Relaxed structures: Pm-3m BaSnO3(100) on P4/nmm SnO(001)

4 cells of BaSnO3(100) on 5 of SnO(001), with [001] along [120]; the film is strained by +3.0% and +3.0% in the plane and −1.4% along its normal. The learned potential PET-MAD placed the film on the substrate, for up to three pairs of terminations. DFT then relaxed up to 6 Å on each side of the interface, with the rest of the substrate held and the rest of the film rigid, and the same atoms of each slab alone.

The strained slab of Pm-3m BaSnO3(100) alone (20 Ba, 60 O and 20 Sn atoms), relaxed in r2SCAN+rVV10:
100
Lattice="3.7972 7.5945 0 -7.5945 3.7972 0 0 0 32" pbc="T T F"
O 0.124 1.37 6.912
O -3.673 3.266 6.912
Sn 1.073 3.268 6.893
O -0.826 4.218 6.913
Sn -2.724 5.166 6.893
O 2.022 5.165 6.913
O -4.621 6.115 6.912
O -1.774 7.066 6.912
Sn 2.972 7.065 6.893
O 1.074 8.014 6.912
Sn -0.825 8.964 6.893
O -2.725 9.913 6.912
Ba -1.775 2.319 8.84
Ba -5.572 4.218 8.84
Ba 0.124 6.117 8.839
Ba -3.673 8.015 8.839
O 1.074 3.266 8.886
O -2.724 5.167 8.886
O 2.972 7.065 8.886
O -0.825 8.963 8.886
O 0.124 1.369 10.91
O -3.673 3.268 10.909
Sn 1.073 3.268 10.916
O -0.825 4.217 10.909
Sn -2.724 5.167 10.916
O 2.023 5.166 10.909
O -4.623 6.115 10.91
O -1.774 7.065 10.91
Sn 2.972 7.065 10.916
O 1.073 8.014 10.91
Sn -0.825 8.964 10.916
O -2.724 9.913 10.909
Ba -1.775 2.319 12.937
O 1.073 3.268 12.937
Ba -5.572 4.217 12.937
O -2.724 5.167 12.937
Ba 0.124 6.116 12.937
O 2.972 7.065 12.937
Ba -3.673 8.015 12.937
O -0.825 8.964 12.937
O 0.124 1.369 14.969
O -3.673 3.268 14.969
Sn 1.073 3.268 14.969
O -0.825 4.217 14.969
Sn -2.724 5.167 14.969
O 2.023 5.167 14.969
O -4.622 6.116 14.969
O -1.775 7.065 14.969
Sn 2.972 7.065 14.969
O 1.073 8.015 14.969
Sn -0.825 8.964 14.969
O -2.724 9.913 14.969
Ba -1.775 2.319 17.002
O 1.073 3.268 17.002
Ba -5.572 4.217 17.002
O -2.724 5.167 17.002
Ba 0.124 6.116 17.002
O 2.972 7.065 17.002
Ba -3.673 8.015 17.002
O -0.825 8.964 17.002
O 0.124 1.369 19.034
O -3.673 3.268 19.034
Sn 1.073 3.268 19.034
O -0.825 4.217 19.034
Sn -2.724 5.167 19.034
O 2.023 5.167 19.034
O -4.622 6.116 19.034
O -1.775 7.065 19.034
Sn 2.972 7.065 19.034
O 1.073 8.015 19.034
Sn -0.825 8.964 19.034
O -2.724 9.913 19.034
Ba -1.776 2.318 21.025
Ba -5.574 4.217 21.025
Ba 0.122 6.116 21.025
Ba -3.675 8.014 21.025
O 1.073 3.268 21.065
O -2.724 5.167 21.065
O 2.971 7.066 21.065
O -0.826 8.964 21.065
O 0.124 1.369 23.075
O -3.673 3.268 23.075
Sn 1.073 3.268 23.104
O -0.827 4.215 23.075
Sn -2.724 5.167 23.104
O 2.022 5.167 23.075
O -4.624 6.114 23.075
O -1.775 7.065 23.075
Sn 2.972 7.066 23.104
O 1.072 8.012 23.075
Sn -0.825 8.964 23.104
O -2.725 9.911 23.075
Ba -1.775 2.322 24.939
Ba -5.572 4.221 24.939
Ba 0.124 6.119 24.939
Ba -3.673 8.018 24.939
O 1.073 3.265 25.116
O -2.725 5.164 25.116
O 2.971 7.062 25.116
O -0.826 8.961 25.116

The interface (20 Ba, 110 O and 70 Sn atoms), relaxed in r2SCAN+rVV10:
200
Lattice="3.7972 7.5945 0 -7.5945 3.7972 0 0 0 57.6" pbc="T T F"
Sn -3.802 1.901 7.161
Sn -0.005 1.901 7.161
Sn -3.802 5.698 7.161
Sn -0.005 5.698 7.161
Sn -3.802 9.496 7.161
O -0.006 0.004 8.323
O -1.905 1.902 8.323
O -3.803 3.801 8.323
O -0.006 3.801 8.323
O -5.702 5.699 8.323
O -1.905 5.699 8.323
O 1.892 5.699 8.323
O -3.803 7.598 8.323
O -0.006 7.598 8.323
O -1.905 9.496 8.323
Sn -5.7 3.8 9.475
Sn -1.903 3.8 9.475
Sn 1.894 3.8 9.475
Sn -1.903 7.598 9.475
Sn 1.894 7.598 9.475
Sn -3.797 1.899 12.067
Sn 0 1.899 12.067
Sn -3.797 5.696 12.067
Sn 0 5.696 12.067
Sn -3.797 9.493 12.067
O 0 0 13.218
O -1.899 1.899 13.218
O -3.797 3.797 13.218
O 0 3.797 13.218
O -5.696 5.696 13.218
O -1.899 5.696 13.218
O 1.899 5.696 13.218
O -3.797 7.594 13.218
O 0 7.594 13.218
O -1.899 9.493 13.218
Sn -5.696 3.797 14.37
Sn -1.899 3.797 14.37
Sn 1.899 3.797 14.37
Sn -1.899 7.594 14.37
Sn 1.899 7.594 14.37
Sn -3.797 1.899 16.837
Sn 0 1.899 16.837
Sn -3.797 5.696 16.837
Sn 0 5.696 16.837
Sn -3.797 9.493 16.837
O 0 0 17.989
O -1.899 1.899 17.989
O -3.797 3.797 17.989
O 0 3.797 17.989
O -5.696 5.696 17.989
O -1.899 5.696 17.989
O 1.899 5.696 17.989
O -3.797 7.594 17.989
O 0 7.594 17.989
O -1.899 9.493 17.989
Sn -5.696 3.797 19.141
Sn -1.899 3.797 19.141
Sn 1.899 3.797 19.141
Sn -1.899 7.594 19.141
Sn 1.899 7.594 19.141
Sn -3.797 1.899 21.608
Sn 0 1.899 21.608
Sn -3.797 5.696 21.608
Sn 0 5.696 21.608
Sn -3.797 9.493 21.608
O 0 0 22.76
O -1.899 1.899 22.76
O -3.797 3.797 22.76
O 0 3.797 22.76
O -5.696 5.696 22.76
O -1.899 5.696 22.76
O 1.899 5.696 22.76
O -3.797 7.594 22.76
O 0 7.594 22.76
O -1.899 9.493 22.76
Sn -5.696 3.797 23.911
Sn -1.899 3.797 23.911
Sn 1.899 3.797 23.911
Sn -1.899 7.594 23.911
Sn 1.899 7.594 23.911
Sn -3.807 1.909 26.465
Sn -0.014 1.887 26.464
Sn -3.788 5.704 26.46
Sn 0.009 5.683 26.459
Sn -3.795 9.492 26.495
O -1.921 1.902 27.631
O -3.795 3.818 27.623
O -0.01 3.777 27.624
O -5.698 5.7 27.565
O -1.881 5.69 27.619
O 1.894 5.658 27.634
O -3.764 7.588 27.643
O 0.002 7.59 27.566
O 3.765 7.598 27.638
O -1.892 9.521 27.646
Sn -1.898 3.798 28.749
Sn -5.69 3.821 28.791
Sn -5.703 7.573 28.782
Sn -1.878 7.584 28.785
Sn 1.875 7.595 28.788
O -1.078 1.028 32.189
O -4.883 2.899 32.189
O 0.796 4.836 32.19
O -3.016 6.706 32.189
Ba -2.05 3.872 32.42
Ba -5.845 5.771 32.375
Ba -0.15 7.667 32.376
Ba -3.954 9.566 32.371
Sn -1.093 1.021 34.201
O -2.995 1.963 34.246
Sn -4.897 2.914 34.2
O -0.141 2.922 34.245
O -6.793 3.861 34.231
O -3.957 4.818 34.246
Sn 0.801 4.824 34.201
O -1.1 5.776 34.245
Sn -3.003 6.719 34.201
O 1.757 6.718 34.232
O -4.897 7.674 34.232
O -2.055 8.614 34.23
O -1.093 1.019 36.245
O -4.898 2.914 36.245
O 0.802 4.824 36.245
O -3.002 6.719 36.245
Ba -2.048 3.869 36.284
Ba -5.845 5.768 36.278
Ba -0.149 7.667 36.278
Ba -3.946 9.565 36.279
Sn -1.099 1.021 38.27
O -2.997 1.971 38.27
Sn -4.896 2.92 38.27
O -0.149 2.92 38.27
O -6.794 3.869 38.27
O -3.946 4.819 38.27
Sn 0.8 4.818 38.27
O -1.098 5.768 38.27
Sn -2.997 6.717 38.27
O 1.749 6.717 38.27
O -4.896 7.666 38.27
O -2.048 8.616 38.27
O -1.099 1.021 40.303
O -4.896 2.92 40.303
Ba -2.048 3.869 40.303
O 0.8 4.818 40.303
Ba -5.845 5.768 40.303
O -2.997 6.717 40.303
Ba -0.149 7.666 40.303
Ba -3.946 9.565 40.303
Sn -1.099 1.021 42.335
O -2.997 1.971 42.335
Sn -4.896 2.92 42.335
O -0.149 2.92 42.335
O -6.794 3.869 42.335
O -3.946 4.819 42.335
Sn 0.8 4.818 42.335
O -1.098 5.768 42.335
Sn -2.997 6.717 42.335
O 1.749 6.717 42.335
O -4.896 7.666 42.335
O -2.048 8.616 42.335
O -1.099 1.021 44.368
O -4.896 2.92 44.368
Ba -2.048 3.869 44.368
O 0.8 4.818 44.368
Ba -5.845 5.768 44.368
O -2.997 6.717 44.368
Ba -0.149 7.666 44.368
Ba -3.946 9.565 44.368
Sn -1.098 1.02 46.393
O -2.997 1.969 46.393
Sn -4.896 2.918 46.393
O -0.147 2.918 46.392
O -6.795 3.868 46.393
O -3.944 4.816 46.392
Sn 0.8 4.817 46.393
O -1.099 5.766 46.393
Sn -2.997 6.716 46.393
O 1.752 6.715 46.392
O -4.896 7.665 46.393
O -2.045 8.614 46.392
O -1.099 1.02 48.422
O -4.897 2.919 48.422
O 0.799 4.817 48.422
O -2.998 6.716 48.422
Ba -2.049 3.869 48.479
Ba -5.846 5.768 48.479
Ba -0.151 7.666 48.479
Ba -3.948 9.565 48.479
Sn -1.1 1.022 50.421
O -2.998 1.97 50.406
Sn -4.897 2.92 50.421
O -0.146 2.918 50.405
O -6.795 3.868 50.406
O -3.943 4.816 50.405
Sn 0.799 4.819 50.421
O -1.099 5.767 50.406
Sn -2.998 6.717 50.421
O 1.752 6.715 50.405
O -4.897 7.665 50.406
O -2.045 8.613 50.405

The strained slab of Pm-3m BaSnO3(100) alone (20 Ba, 60 O and 20 Sn atoms), relaxed in r2SCAN+rVV10:
100
Lattice="3.7972 7.5945 0 -7.5945 3.7972 0 0 0 32" pbc="T T F"
O -1.099 1.021 6.888
O -4.896 2.92 6.888
O 0.8 4.818 6.888
O -2.997 6.717 6.888
Ba -2.05 3.872 7.07
Ba -5.847 5.77 7.07
Ba -0.151 7.669 7.07
Ba -3.949 9.567 7.07
Sn -1.099 1.022 8.894
O -2.998 1.971 8.93
Sn -4.897 2.921 8.894
O -0.15 2.921 8.93
O -6.795 3.87 8.93
O -3.947 4.819 8.93
Sn 0.799 4.82 8.894
O -1.099 5.769 8.93
Sn -2.998 6.718 8.894
O 1.748 6.718 8.93
O -4.896 7.667 8.93
O -2.049 8.617 8.93
O -1.099 1.022 10.94
O -4.896 2.921 10.94
O 0.799 4.819 10.94
O -2.998 6.718 10.94
Ba -2.049 3.871 10.971
Ba -5.846 5.769 10.971
Ba -0.15 7.668 10.971
Ba -3.947 9.566 10.971
Sn -1.099 1.022 12.965
O -2.998 1.972 12.965
Sn -4.896 2.921 12.965
O -0.15 2.921 12.965
O -6.795 3.87 12.965
O -3.947 4.82 12.965
Sn 0.8 4.82 12.965
O -1.099 5.769 12.965
Sn -2.998 6.718 12.965
O 1.749 6.718 12.965
O -4.896 7.668 12.965
O -2.048 8.617 12.965
O -1.099 1.022 14.998
O -4.896 2.921 14.998
Ba -2.048 3.87 14.998
O 0.8 4.82 14.998
Ba -5.846 5.769 14.998
O -2.998 6.718 14.998
Ba -0.15 7.668 14.998
Ba -3.947 9.566 14.998
Sn -1.099 1.022 17.03
O -2.998 1.972 17.03
Sn -4.896 2.921 17.03
O -0.15 2.921 17.03
O -6.795 3.87 17.03
O -3.947 4.82 17.03
Sn 0.8 4.82 17.03
O -1.099 5.769 17.03
Sn -2.998 6.718 17.03
O 1.749 6.718 17.03
O -4.896 7.668 17.03
O -2.048 8.617 17.03
O -1.099 1.022 19.063
O -4.896 2.921 19.063
Ba -2.048 3.87 19.063
O 0.8 4.82 19.063
Ba -5.846 5.769 19.063
O -2.998 6.718 19.063
Ba -0.15 7.668 19.063
Ba -3.947 9.566 19.063
Sn -1.099 1.021 21.088
O -2.998 1.97 21.088
Sn -4.896 2.92 21.088
O -0.147 2.919 21.087
O -6.795 3.869 21.088
O -3.944 4.818 21.087
Sn 0.8 4.818 21.088
O -1.099 5.767 21.088
Sn -2.997 6.717 21.088
O 1.752 6.716 21.087
O -4.896 7.666 21.088
O -2.046 8.615 21.087
O -1.1 1.021 23.116
O -4.897 2.92 23.116
O 0.799 4.819 23.116
O -2.999 6.717 23.116
Ba -2.05 3.87 23.174
Ba -5.847 5.769 23.174
Ba -0.151 7.668 23.174
Ba -3.948 9.566 23.174
Sn -1.1 1.023 25.116
O -2.998 1.971 25.101
Sn -4.897 2.921 25.116
O -0.147 2.919 25.1
O -6.796 3.869 25.101
O -3.944 4.817 25.1
Sn 0.798 4.82 25.116
O -1.1 5.768 25.101
Sn -2.999 6.719 25.116
O 1.752 6.716 25.1
O -4.897 7.667 25.101
O -2.045 8.615 25.1
